Relaxed structures from a DFT study of Ca on Ge's site in GeSi3 (P-4m2)

They can include metastable forms and reference structures, such as a clean host or a free molecule. Learned potentials proposed many of the starting structures, and made any amorphous part.

A periodic cell (CaGe11Si36, charge -2), relaxed in r2SCAN:
48
Lattice="-3.8855 -7.7711 -5.4926 3.8855 -7.7711 5.4926 -7.7711 3.8855 5.4926" pbc="T T T"
Si -1.971 -9.802 -2.748
Si -5.873 -5.901 -2.732
Si -1.953 -11.745 -1.45
Si -5.832 -7.859 -1.429
Si -1.932 -7.835 -1.436
Si -5.819 -3.938 -1.41
Si -1.93 -3.89 -1.406
Ge -7.797 -3.927 -0.051
Ge -3.874 -7.797 -0.033
Ge -3.878 -3.915 0.011
Ge 0.003 -3.8 0.01
Ca 0.06 -14.712 0.49
Si -3.872 -9.744 1.35
Si 0.011 -9.727 1.349
Si -0.001 -5.788 1.34
Si -7.807 -5.867 1.373
Si -3.89 -5.864 1.388
Si -7.785 -1.985 1.352
Si -3.874 -1.958 1.387
Si 0 -1.873 1.396
Si -0.001 -12.444 2.24
Si -5.802 -9.809 2.686
Si -1.932 -9.78 2.708
Si -5.849 -5.88 2.705
Si -1.934 -5.888 2.717
Si 1.914 -5.922 2.71
Si -5.837 -1.981 2.705
Si -1.92 -2.037 2.738
Si -9.656 -1.962 2.781
Si -5.875 -11.736 4.032
Si -5.822 -7.847 4.01
Si -5.84 -3.93 4.041
Si -1.941 -7.84 4.05
Si 2.04 -7.846 4.06
Si -1.964 -3.963 4.073
Si -5.852 -0.037 4.053
Ge -7.764 -7.763 5.41
Ge -3.897 -7.815 5.444
Ge 0.04 -7.831 5.397
Ge -7.768 -3.861 5.47
Ge -3.906 -3.949 5.47
Ge 0.002 -3.932 5.465
Ge -3.908 -0.046 5.465
Si -0.003 -5.899 6.83
Si -3.9 -5.892 6.862
Si -3.898 -1.994 6.862
Si -5.841 -5.864 8.201
Si -1.925 -5.879 8.188

A periodic cell (CaGe11Si36), relaxed in r2SCAN:
48
Lattice="-3.8855 -7.7711 -5.4926 3.8855 -7.7711 5.4926 -7.7711 3.8855 5.4926" pbc="T T T"
Si -1.969 -9.705 -2.656
Si -5.862 -5.832 -2.729
Si -1.995 -5.777 -2.713
Si -1.975 -11.706 -1.385
Si -1.967 -7.722 -1.385
Si -5.862 -3.874 -1.388
Si -1.999 -3.831 -1.378
Si -5.88 -7.742 -1.349
Ca -10.811 -4.314 -0.401
Ge -0.044 -11.761 0.032
Ge -3.904 -7.773 -0.001
Ge -0.036 -7.776 0.005
Ge -3.923 -3.897 0.029
Ge -0.063 -3.813 0.015
Ge -7.767 -3.874 0.065
Si -0.044 -9.76 1.392
Si -3.932 -9.735 1.42
Si -7.842 -5.836 1.446
Si -3.942 -5.845 1.412
Si -0.057 -5.82 1.418
Si -7.843 -1.903 1.421
Si -3.948 -1.938 1.397
Si -0.041 -13.744 1.458
Si -0.118 -2.102 1.716
Si -1.974 -9.706 2.746
Si 1.89 -9.695 2.72
Si -5.908 -9.626 2.715
Si 1.867 -5.848 2.743
Si -5.884 -5.804 2.773
Si -2 -5.822 2.752
Si -5.894 -1.899 2.752
Si -2.098 -1.942 2.861
Si -4.77 -11.603 3.282
Si -5.873 -7.752 4.115
Si -1.918 -7.777 4.072
Si 2.06 -7.785 4.073
Si -2.006 -3.917 4.14
Si -5.872 -3.85 4.092
Si -5.868 0.049 4.112
Ge 0.078 -7.825 5.411
Ge -3.881 -7.781 5.458
Ge -3.946 -3.898 5.518
Ge -0.036 -3.913 5.499
Ge -3.939 0.014 5.526
Si 0.028 -5.908 6.829
Si -3.937 -5.862 6.881
Si -3.972 -1.943 6.894
Si -1.92 -5.881 8.116

A periodic cell (CaGe11Si36, atomic moments summing to 0.9 μB), relaxed in r2SCAN:
48
Lattice="-3.8855 -7.7711 -5.4926 3.8855 -7.7711 5.4926 -7.7711 3.8855 5.4926" pbc="T T T"
Si -1.999 -9.736 -2.693
Si -5.894 -5.834 -2.714
Si -1.993 -5.805 -2.74
Si -1.979 -11.699 -1.399
Si -5.876 -7.767 -1.376
Si -1.968 -7.754 -1.418
Si -5.826 -3.881 -1.392
Si -1.978 -3.862 -1.393
Ca -10.791 -4.076 -0.254
Ge -0.047 -11.69 0.012
Ge -0.044 -7.781 0.002
Ge -3.899 -7.738 -0.025
Ge -3.895 -3.876 0.024
Ge -0.054 -3.887 0.018
Ge -7.723 -3.893 0.053
Si -3.906 -9.679 1.37
Si -0.037 -9.73 1.399
Si -7.844 -5.857 1.43
Si -3.932 -5.825 1.402
Si -0.042 -5.848 1.418
Si -7.832 -1.913 1.402
Si -3.943 -1.924 1.394
Si -0.08 -13.57 1.473
Si -0.127 -2.102 1.601
Si -5.859 -9.656 2.697
Si -1.977 -9.711 2.741
Si 1.885 -9.707 2.751
Si 1.885 -5.873 2.765
Si -5.879 -5.831 2.758
Si -1.99 -5.835 2.753
Si -2.075 -1.963 2.831
Si -5.886 -1.947 2.751
Si -4.822 -11.676 3.315
Si -5.865 -7.774 4.106
Si -1.926 -7.778 4.083
Si 2.054 -7.792 4.133
Si -5.876 -3.89 4.09
Si -2.009 -3.917 4.126
Si -5.871 -0.02 4.118
Ge 0.054 -7.786 5.446
Ge -3.891 -7.775 5.469
Ge -3.944 -3.911 5.516
Ge -0.04 -3.88 5.497
Ge -3.927 -0.017 5.52
Si -3.959 -5.856 6.891
Si -0.031 -5.844 6.876
Si -3.953 -1.966 6.903
Si -1.99 -5.919 8.186

A periodic cell (CaGe11Si36, charge +2), relaxed in r2SCAN:
48
Lattice="-3.8855 -7.7711 -5.4926 3.8855 -7.7711 5.4926 -7.7711 3.8855 5.4926" pbc="T T T"
Si -2.003 -5.816 -2.793
Si -1.939 -9.703 -2.678
Si -5.86 -5.817 -2.736
Si -1.971 -11.671 -1.38
Si -5.856 -7.727 -1.369
Si -1.96 -7.719 -1.407
Si -5.781 -3.854 -1.411
Si -2 -3.864 -1.4
Ge -0.022 -11.667 -0.002
Ge -3.925 -11.599 0.001
Ge -0.024 -7.767 0.001
Ge -3.888 -7.69 -0.029
Ca -10.832 -4.521 -0.001
Ge -7.714 -3.856 -0.01
Ge -3.886 -3.85 0.03
Ge -0.048 -3.916 -0.022
Si -0.088 -13.586 1.388
Si -0.012 -9.698 1.432
Si -3.878 -9.621 1.354
Si -7.827 -5.821 1.387
Si -3.929 -5.789 1.41
Si -7.827 -1.88 1.379
Si -3.943 -1.886 1.385
Si -0.025 -5.85 1.461
Si -0.114 -2.518 1.893
Si -5.849 -9.589 2.643
Si -1.962 -9.681 2.738
Si -5.882 -5.787 2.74
Si -5.888 -1.924 2.729
Si 1.903 -9.674 2.8
Si -1.992 -5.797 2.755
Si 1.921 -5.843 2.791
Si -2.111 -1.921 2.85
Si -5.104 -11.622 3.452
Si -5.861 -7.729 4.089
Si -1.939 -7.729 4.095
Si -5.872 -3.855 4.082
Si -2.018 -3.89 4.14
Si -5.852 0.004 4.107
Si 2.09 -7.714 4.239
Ge -3.908 -7.738 5.462
Ge 0.032 -7.731 5.465
Ge -3.956 -3.875 5.516
Ge -3.917 0.007 5.506
Si -3.985 -5.814 6.889
Si -0.037 -5.749 6.924
Si -3.952 -1.935 6.891
Si -2.034 -5.89 8.183

A periodic cell (CaGe11Si36, charge +2, atomic moments summing to 0.9 μB), relaxed in r2SCAN:
48
Lattice="-3.8855 -7.7711 -5.4926 3.8855 -7.7711 5.4926 -7.7711 3.8855 5.4926" pbc="T T T"
Si -2.003 -5.796 -2.768
Si -1.954 -9.709 -2.669
Si -5.854 -5.819 -2.744
Si -5.851 -7.729 -1.371
Si -1.957 -7.712 -1.403
Si -5.821 -3.874 -1.403
Si -2 -3.866 -1.396
Si -1.962 -11.68 -1.343
Ca -10.895 -4.474 -0.097
Ge -0.018 -11.678 0.034
Ge -0.025 -7.76 0.012
Ge -3.884 -7.71 -0.027
Ge -3.905 -3.864 0.023
Ge -0.054 -3.873 -0.023
Ge -7.733 -3.836 0.043
Si -0.068 -13.636 1.398
Si -0.013 -9.705 1.43
Si -3.88 -9.639 1.361
Si -7.827 -5.823 1.406
Si -3.927 -5.801 1.408
Si -7.829 -1.871 1.406
Si -3.948 -1.916 1.39
Si -0.027 -5.829 1.458
Si -0.125 -2.428 1.847
Si -1.96 -9.697 2.75
Si -5.845 -9.561 2.656
Si -5.885 -1.902 2.743
Si 1.933 -9.692 2.769
Si -5.875 -5.781 2.754
Si -1.99 -5.811 2.762
Si 1.93 -5.812 2.775
Si -2.111 -1.933 2.852
Si -5.09 -11.575 3.485
Si -1.946 -7.76 4.085
Si -5.864 -7.714 4.108
Si 1.974 -7.743 4.12
Si -5.873 -3.84 4.093
Si -5.846 0.034 4.109
Si -2.011 -3.91 4.152
Ge 0.023 -7.763 5.468
Ge -3.897 -7.743 5.468
Ge -3.953 -3.877 5.52
Ge -0.041 -3.858 5.514
Ge -3.913 0.019 5.505
Si -3.94 -5.825 6.887
Si 0.004 -5.829 6.872
Si -3.941 -1.927 6.886
Si -1.961 -5.859 8.155

A periodic cell (CaGe11Si36, charge -1, atomic moments summing to 0.4 μB), relaxed in r2SCAN:
48
Lattice="-3.8855 -7.7711 -5.4926 3.8855 -7.7711 5.4926 -7.7711 3.8855 5.4926" pbc="T T T"
Si -1.972 -9.797 -2.715
Si -5.881 -5.907 -2.729
Si -1.939 -11.737 -1.42
Si -5.84 -7.854 -1.423
Si -1.925 -7.826 -1.417
Si -5.839 -3.937 -1.43
Si -1.962 -3.867 -1.385
Ge -3.881 -7.787 -0.03
Ge -7.835 -3.925 -0.014
Ge -3.912 -3.916 0.031
Ge -0.018 -3.785 0.027
Ca 0.17 -14.737 0.504
Si -3.865 -9.741 1.346
Si -0.005 -5.777 1.339
Si 0.013 -9.711 1.35
Si -7.827 -5.878 1.389
Si -3.894 -5.866 1.404
Si -7.797 -1.969 1.367
Si -3.866 -1.958 1.396
Si 0.014 -1.875 1.428
Si -0.003 -12.484 2.249
Si -5.829 -9.75 2.647
Si -1.93 -9.766 2.71
Si -5.859 -5.868 2.707
Si -1.928 -5.877 2.722
Si -5.837 -1.97 2.707
Si -1.916 -2.029 2.747
Si -9.647 -1.945 2.825
Si -5.792 -11.731 3.9
Si -5.828 -7.827 4.023
Si 2.1 -7.813 4.013
Si -5.844 -3.919 4.039
Si -1.911 -7.831 4.051
Si -1.969 -3.954 4.078
Si -5.877 -0.031 4.064
Ge -7.756 -7.77 5.447
Ge -3.881 -7.82 5.429
Ge 0.099 -7.84 5.399
Ge -7.761 -3.854 5.481
Ge -3.914 -3.945 5.467
Ge -0.004 -3.933 5.467
Ge -3.92 -0.034 5.455
Si -3.919 -5.896 6.842
Si 0.014 -5.905 6.816
Si -3.922 -1.979 6.839
Si -1.941 -5.92 8.142
Si -5.839 -5.852 8.203
Si -5.857 -2 8.194

A periodic cell (CaGe11Si36, charge +1, atomic moments summing to 0.4 μB), relaxed in r2SCAN:
48
Lattice="-3.8855 -7.7711 -5.4926 3.8855 -7.7711 5.4926 -7.7711 3.8855 5.4926" pbc="T T T"
Si -1.941 -9.695 -2.667
Si -5.86 -5.814 -2.741
Si -1.991 -5.785 -2.745
Si -1.971 -11.673 -1.375
Si -5.865 -7.726 -1.372
Si -1.962 -7.714 -1.397
Si -5.82 -3.859 -1.408
Si -2.001 -3.843 -1.389
Ca -10.854 -4.483 -0.079
Ge -0.03 -11.692 0.024
Ge -0.03 -7.776 0.009
Ge -3.898 -7.728 -0.019
Ge -3.905 -3.873 0.031
Ge -0.05 -3.894 -0.012
Ge -7.732 -3.842 0.033
Si -0.052 -13.633 1.419
Si -3.908 -9.666 1.383
Si -0.026 -9.723 1.417
Si -7.827 -5.817 1.406
Si -3.93 -5.814 1.41
Si -0.035 -5.844 1.436
Si -7.829 -1.874 1.402
Si -3.948 -1.911 1.38
Si -0.111 -2.45 1.875
Si -1.973 -9.683 2.744
Si -5.882 -9.557 2.674
Si -5.884 -1.894 2.743
Si 1.9 -9.675 2.769
Si -5.877 -5.773 2.757
Si -1.991 -5.8 2.755
Si 1.896 -5.834 2.777
Si -2.114 -1.925 2.853
Si -5.04 -11.566 3.438
Si -5.866 -7.707 4.112
Si -1.931 -7.745 4.082
Si -2.018 -3.892 4.145
Si -5.871 -3.834 4.092
Si -5.853 0.048 4.102
Si 2.084 -7.747 4.158
Ge 0.056 -7.775 5.434
Ge -3.89 -7.738 5.469
Ge -3.954 -3.877 5.528
Ge -0.042 -3.866 5.506
Ge -3.923 0.022 5.51
Si -3.959 -5.823 6.895
Si 0.001 -5.843 6.856
Si -3.967 -1.923 6.892
Si -1.963 -5.852 8.149

A periodic cell (CaGe11Si36, charge +1, atomic moments summing to 0.5 μB), relaxed in r2SCAN:
48
Lattice="-3.8855 -7.7711 -5.4926 3.8855 -7.7711 5.4926 -7.7711 3.8855 5.4926" pbc="T T T"
Ca -3.866 -7.702 -4.54
Si -5.917 -5.809 -2.753
Si -5.831 -7.802 -1.465
Si -1.974 -7.803 -1.463
Si -1.987 -11.741 -1.444
Si -5.931 -3.892 -1.401
Si -1.999 -3.882 -1.434
Ge -3.901 -7.811 -0.054
Ge -7.922 -3.909 -0.045
Ge -3.942 -3.925 -0.041
Si -3.904 -9.755 1.337
Si -0.011 -9.799 1.348
Si -7.811 -5.88 1.315
Si -3.906 -5.867 1.341
Si -0.01 -5.87 1.346
Si -7.807 -1.955 1.317
Si -3.914 -1.972 1.313
Si -0.031 -2.618 1.702
Si -0.02 -12.817 1.844
Si -5.861 -9.772 2.644
Si -1.965 -9.767 2.685
Si -9.694 -5.914 2.741
Si -5.86 -5.866 2.658
Si -1.959 -5.859 2.684
Si -5.858 -1.987 2.656
Si -2.026 -2.016 2.729
Si -9.669 -1.918 2.75
Si -5.995 -11.688 3.993
Si -5.81 -7.825 3.96
Si -1.925 -7.816 4.005
Si 2.095 -7.812 4.029
Si -5.853 -3.929 4.003
Si -5.832 -0.036 3.966
Si -1.995 -3.951 4.074
Ge -7.761 -7.821 5.31
Ge -7.779 -0.079 5.328
Ge -3.89 -7.811 5.387
Ge 0.066 -7.81 5.384
Ge -7.77 -3.936 5.435
Ge -0.034 -3.926 5.447
Ge -3.924 -0.047 5.402
Ge -3.946 -3.944 5.451
Si -3.923 -5.904 6.809
Si -0.032 -5.878 6.81
Si -3.919 -1.98 6.807
Si -5.833 -5.858 8.176
Si -1.983 -5.854 8.151
Si -5.836 -2 8.174

A periodic cell (CaGe11Si36, charge +1, atomic moments summing to 0.4 μB), relaxed in r2SCAN:
48
Lattice="-3.8855 -7.7711 -5.4926 3.8855 -7.7711 5.4926 -7.7711 3.8855 5.4926" pbc="T T T"
Si -5.781 -5.837 -2.7
Si -5.795 -7.769 -1.352
Si -1.899 -7.77 -1.353
Si -5.825 -3.877 -1.359
Si -1.917 -11.693 -1.339
Si -1.925 -3.867 -1.347
Ge -3.862 -11.655 0.03
Ge -7.739 -7.766 0.03
Ge -3.841 -7.768 0.03
Ge -7.796 -3.889 0.016
Ge -3.874 -3.884 0.027
Si -3.846 -9.711 1.421
Si 0.034 -9.73 1.434
Si -7.721 -5.828 1.423
Si -3.848 -5.828 1.424
Si 0.038 -5.828 1.447
Si -7.726 -1.942 1.421
Si -3.838 -1.948 1.427
Si 0.091 -13.586 1.537
Si 0.092 -2.053 1.607
Si -5.775 -9.733 2.766
Si -1.916 -9.725 2.774
Si -9.606 -5.847 2.831
Si -5.788 -5.831 2.763
Si -1.916 -5.832 2.779
Si -9.623 -1.938 2.812
Si -5.787 -1.926 2.755
Si -1.909 -1.945 2.807
Si 0.849 -7.769 3.248
Si -5.875 -11.648 4.136
Si -5.816 -7.782 4.09
Si -1.989 -7.783 4.121
Si -5.781 -3.878 4.083
Si -1.917 -3.91 4.135
Si -5.774 0.014 4.095
Ca 3.013 -7.891 5.103
Ge -7.734 -7.867 5.503
Ge -3.915 -7.782 5.513
Ge -0.068 -7.767 5.527
Ge -7.708 -3.88 5.487
Ge -3.865 -3.891 5.511
Ge -7.719 0.081 5.483
Si -3.824 -5.842 6.897
Si 0.048 -5.818 6.931
Si -3.82 -1.947 6.898
Si -5.774 -5.9 8.191
Si -5.765 -1.869 8.194
Si -1.894 -5.806 8.26

A periodic cell (CaGe11Si36), relaxed in r2SCAN:
48
Lattice="-3.8855 -7.7711 -5.4926 3.8855 -7.7711 5.4926 -7.7711 3.8855 5.4926" pbc="T T T"
Si -3.806 -5.993 -3.932
Si -5.786 -5.851 -2.689
Si -1.906 -11.727 -1.396
Si -1.873 -7.781 -1.359
Si -5.826 -3.887 -1.364
Si -1.923 -3.85 -1.368
Si -5.808 -7.78 -1.34
Ge -3.835 -11.681 0
Ge -7.755 -7.77 0.032
Ge -3.828 -7.775 0.011
Ge -7.793 -3.893 0.002
Ge -3.871 -3.889 0.027
Si 0.033 -9.825 1.379
Si -3.825 -9.73 1.385
Si -7.725 -5.828 1.419
Si -3.842 -5.844 1.419
Si 0.032 -5.786 1.386
Si -3.839 -1.957 1.442
Si -7.725 -1.948 1.408
Si 0.077 -1.834 1.579
Si -5.744 -9.76 2.723
Si -1.895 -9.753 2.748
Si -5.789 -5.855 2.763
Si -9.617 -5.85 2.816
Si -1.895 -5.841 2.76
Si -9.618 -1.949 2.809
Si -5.796 -1.931 2.761
Si -1.905 -1.949 2.815
Si 0.76 -7.788 3.182
Si -5.869 -11.657 4.101
Si -5.805 -7.83 4.076
Si -1.927 -7.802 4.096
Si -5.783 -3.894 4.075
Si -1.902 -3.923 4.116
Si -5.791 0.034 4.086
Ca 3.032 -7.831 4.92
Ge -7.736 -7.991 5.483
Ge -3.878 -7.795 5.48
Ge -0.008 -7.798 5.525
Ge -7.7 -3.904 5.496
Ge -3.854 -3.905 5.49
Ge -7.733 0.176 5.492
Si -3.816 -5.857 6.878
Si 0.066 -5.842 6.905
Si -3.82 -1.961 6.884
Si -5.797 -5.914 8.147
Si -5.792 -1.891 8.147
Si -1.863 -5.801 8.223

A periodic cell (CaGe23Si72), relaxed in r2SCAN:
96
Lattice="7.7711 0 -10.9852 3.8855 11.6566 -5.4926 7.7711 3.8855 10.9852" pbc="T T T"
Si 9.72 7.778 -12.392
Si 9.715 11.728 -12.385
Si 13.589 11.691 -12.409
Ge 7.78 7.722 -10.991
Ge 11.67 7.779 -10.993
Ge 7.774 11.655 -10.985
Ge 11.658 11.663 -10.994
Ge 7.769 3.824 -10.939
Si 7.811 1.776 -9.683
Si 7.774 5.798 -9.579
Si 11.666 5.84 -9.585
Si 7.818 9.681 -9.629
Si 11.67 9.725 -9.59
Si 15.542 13.588 -9.615
Si 5.904 1.958 -8.306
Si 9.664 1.979 -8.261
Si 13.612 9.72 -8.254
Si 9.721 5.823 -8.244
Si 9.731 9.709 -8.246
Si 6.548 11.75 -7.504
Si 5.859 3.878 -6.932
Si 9.752 3.892 -6.891
Si 5.85 7.787 -6.901
Si 9.739 7.771 -6.908
Si 13.603 7.783 -6.914
Si 9.786 11.653 -6.895
Si 13.629 11.668 -6.913
Ca 4.618 10.999 -5.574
Ge 3.921 3.864 -5.534
Ge 7.791 3.888 -5.517
Ge 11.676 3.898 -5.484
Ge 7.796 7.759 -5.51
Ge 11.671 7.765 -5.497
Ge 7.844 11.691 -5.492
Ge 11.713 11.651 -5.487
Ge 15.558 11.656 -5.497
Si 3.876 1.934 -4.062
Si 7.775 1.956 -4.097
Si 3.905 5.777 -4.098
Si 7.786 5.822 -4.099
Si 11.684 5.839 -4.077
Si 7.769 9.706 -4.115
Si 11.674 9.708 -4.094
Si 15.544 9.714 -4.1
Si 11.663 13.607 -4.098
Si 15.517 13.626 -4.131
Si 3.809 9.131 -3.632
Si 9.725 1.951 -2.764
Si 5.847 5.826 -2.761
Si 9.729 5.829 -2.76
Si 9.719 9.723 -2.757
Si 13.602 13.596 -2.756
Si 5.837 1.945 -2.741
Si 13.599 5.777 -2.714
Si 5.862 9.699 -2.7
Si 13.61 9.693 -2.74
Si 17.363 13.644 -2.681
Si 5.848 3.894 -1.404
Si 9.745 3.892 -1.409
Si 1.93 3.955 -1.37
Si 5.869 7.743 -1.376
Si 13.629 7.747 -1.401
Si 9.727 7.774 -1.414
Si 9.71 11.669 -1.417
Si 13.608 11.65 -1.413
Si 13.758 3.862 -1.347
Ge 11.729 3.896 -0.061
Ge 3.9 3.899 -0.013
Ge 7.799 3.887 -0.013
Ge 7.812 7.755 0.019
Ge 11.676 7.765 -0.015
Ge 7.759 11.649 -0.032
Ge 11.66 11.657 -0.018
Si 3.864 1.98 1.418
Si 7.799 5.815 1.413
Si 11.697 5.818 1.384
Si 7.781 9.722 1.39
Si 11.656 9.717 1.384
Si 11.621 13.61 1.379
Si 5.83 1.952 2.728
Si 5.843 5.831 2.736
Si 9.755 5.819 2.729
Si 9.722 9.714 2.734
Si 13.595 9.714 2.73
Si 9.679 13.648 2.731
Si 13.614 13.567 2.651
Si 9.69 11.68 4.048
Si 5.833 3.894 4.084
Si 9.732 3.888 4.076
Si 9.731 7.766 4.072
Ge 11.636 11.6 5.447
Ge 7.788 3.893 5.47
Ge 7.775 7.778 5.462
Si 7.72 5.845 6.865
Si 9.647 5.984 8.186
Si 9.726 9.735 8.214

A periodic cell (CaGe23Si72, charge +1, atomic moments summing to 0.4 μB), relaxed in r2SCAN:
96
Lattice="7.7711 0 -10.9852 3.8855 11.6566 -5.4926 7.7711 3.8855 10.9852" pbc="T T T"
Si 9.717 7.76 -12.375
Si 9.714 11.707 -12.367
Si 13.593 11.678 -12.388
Ge 7.771 7.719 -10.985
Ge 11.668 7.767 -10.984
Ge 7.772 11.651 -10.973
Ge 11.66 11.655 -10.981
Si 7.733 1.824 -9.689
Si 7.771 5.798 -9.57
Si 11.661 5.83 -9.576
Si 7.83 9.677 -9.621
Si 11.674 9.713 -9.583
Si 15.56 13.613 -9.571
Si 9.657 1.927 -8.29
Si 9.716 5.812 -8.239
Si 9.738 9.696 -8.24
Si 13.612 9.714 -8.243
Si 6.562 11.727 -7.499
Si 5.858 3.879 -6.926
Si 9.718 3.863 -6.912
Si 5.856 7.779 -6.882
Si 9.737 7.759 -6.896
Si 13.603 7.776 -6.902
Si 9.787 11.643 -6.897
Si 13.627 11.661 -6.904
Ca 4.663 10.985 -5.582
Ge 3.918 3.872 -5.536
Ge 7.784 3.876 -5.506
Ge 11.658 3.878 -5.498
Ge 7.799 7.748 -5.494
Ge 11.67 7.764 -5.486
Ge 11.71 11.649 -5.483
Ge 7.854 11.672 -5.486
Ge 15.555 11.654 -5.488
Si 3.894 1.948 -4.08
Si 7.78 1.947 -4.088
Si 3.911 5.77 -4.082
Si 7.785 5.811 -4.088
Si 11.662 5.823 -4.088
Si 7.766 9.695 -4.101
Si 11.662 9.712 -4.089
Si 15.542 9.717 -4.086
Si 11.655 13.6 -4.09
Si 15.508 13.613 -4.109
Si 3.804 9.171 -3.638
Si 1.955 5.839 -2.763
Si 5.841 1.937 -2.737
Si 9.729 1.946 -2.747
Si 5.849 5.807 -2.746
Si 9.726 5.824 -2.748
Si 13.599 5.816 -2.731
Si 5.864 9.682 -2.677
Si 9.714 9.72 -2.746
Si 13.598 9.715 -2.742
Si 13.59 13.601 -2.744
Si 17.354 13.626 -2.662
Si 1.937 3.936 -1.371
Si 5.848 3.875 -1.39
Si 9.734 3.889 -1.401
Si 5.868 7.722 -1.361
Si 9.722 7.771 -1.407
Si 13.607 7.776 -1.407
Si 9.71 11.665 -1.405
Si 13.6 11.659 -1.402
Si 13.686 3.932 -1.333
Ge 3.897 3.893 -0.005
Ge 7.795 3.884 0.005
Ge 11.695 3.898 -0.013
Ge 15.527 7.733 0.016
Ge 7.81 7.753 0.028
Ge 11.664 7.772 -0.007
Ge 7.774 11.664 -0.001
Ge 11.655 11.654 -0.004
Si 3.867 1.964 1.409
Si 7.786 5.815 1.424
Si 11.658 5.833 1.403
Si 7.778 9.722 1.399
Si 11.652 9.718 1.4
Si 11.641 13.612 1.389
Si 5.823 1.941 2.737
Si 5.835 5.826 2.747
Si 13.625 5.828 2.704
Si 9.716 9.72 2.743
Si 13.594 9.713 2.736
Si 13.63 13.546 2.656
Si 9.73 5.827 2.754
Si 9.731 13.646 2.779
Si 5.826 3.884 4.086
Si 9.726 3.889 4.093
Si 9.721 7.778 4.086
Si 9.704 11.672 4.082
Ge 7.778 3.891 5.479
Ge 7.773 7.784 5.479
Ge 11.648 11.592 5.476
Si 7.735 5.842 6.87
Si 9.673 5.966 8.18

A periodic cell (CaGe23Si72, charge -2), relaxed in r2SCAN:
96
Lattice="7.7711 0 -10.9852 3.8855 11.6566 -5.4926 7.7711 3.8855 10.9852" pbc="T T T"
Si 9.716 5.829 -13.721
Si 9.761 9.667 -13.739
Si 9.69 7.764 -12.374
Si 9.716 11.617 -12.398
Si 13.596 11.612 -12.399
Ge 7.767 7.797 -10.976
Ge 11.656 7.768 -10.993
Ge 11.656 11.659 -10.985
Ca 7.779 0.814 -10.483
Si 7.77 5.85 -9.59
Si 11.655 5.836 -9.576
Si 7.762 9.732 -9.592
Si 11.658 9.709 -9.585
Si 15.559 13.593 -9.585
Si 7.774 3.084 -8.764
Si 9.708 9.729 -8.252
Si 9.783 1.93 -8.196
Si 5.834 5.833 -8.237
Si 9.713 5.826 -8.238
Si 5.841 9.731 -8.242
Si 13.605 9.715 -8.238
Si 5.827 3.895 -6.887
Si 9.732 3.885 -6.878
Si 5.817 7.782 -6.904
Si 9.705 7.784 -6.915
Si 13.593 7.77 -6.896
Si 5.769 11.631 -6.896
Si 9.733 11.655 -6.885
Si 13.628 11.66 -6.893
Ge 7.754 11.637 -5.551
Ge 3.903 0.021 -5.486
Ge 3.892 3.934 -5.478
Ge 7.778 3.884 -5.475
Ge 11.669 3.911 -5.457
Ge 3.898 7.821 -5.465
Ge 7.764 7.771 -5.498
Ge 11.637 7.783 -5.509
Ge 11.682 11.659 -5.498
Ge 15.569 11.66 -5.488
Si 7.776 1.941 -4.074
Si 3.891 1.983 -4.113
Si 7.769 5.832 -4.078
Si 3.877 5.866 -4.084
Si 11.668 5.864 -4.086
Si 7.752 9.718 -4.094
Si 11.657 9.717 -4.092
Si 15.549 9.707 -4.093
Si 3.894 9.784 -4.11
Si 11.665 13.603 -4.093
Si 15.571 13.61 -4.09
Si 1.982 1.885 -2.76
Si 5.795 9.664 -2.752
Si 9.702 9.711 -2.756
Si 13.616 13.603 -2.758
Si 5.823 1.934 -2.748
Si 9.727 1.946 -2.746
Si 5.821 5.836 -2.735
Si 9.719 5.829 -2.745
Si 13.581 5.787 -2.748
Si 13.603 9.713 -2.748
Si 1.963 3.854 -1.439
Si 5.812 3.882 -1.408
Si 9.699 3.885 -1.393
Si 13.656 3.866 -1.404
Si 13.587 7.75 -1.431
Si 5.857 7.765 -1.377
Si 9.718 7.77 -1.399
Si 9.708 11.652 -1.409
Si 13.604 11.664 -1.408
Ge 11.676 3.87 -0.057
Ge 15.547 7.831 -0.061
Ge 3.876 3.886 0.005
Ge 7.751 3.89 -0.004
Ge 7.789 7.761 0.029
Ge 11.664 7.774 0.004
Ge 7.76 11.653 -0.006
Ge 11.656 11.66 -0.008
Si 3.901 1.914 1.374
Si 7.782 5.818 1.424
Si 11.647 5.801 1.375
Si 7.784 9.716 1.413
Si 11.663 9.721 1.408
Si 11.66 13.592 1.408
Si 5.831 1.942 2.741
Si 9.711 13.613 2.748
Si 5.827 5.819 2.754
Si 9.729 5.821 2.757
Si 13.536 5.82 2.789
Si 9.724 9.72 2.76
Si 5.83 3.88 4.103
Si 9.732 3.88 4.097
Si 9.721 7.773 4.098
Si 9.743 11.67 4.094
Ge 7.782 3.88 5.495
Ge 7.77 7.757 5.493
Si 7.778 5.82 6.909
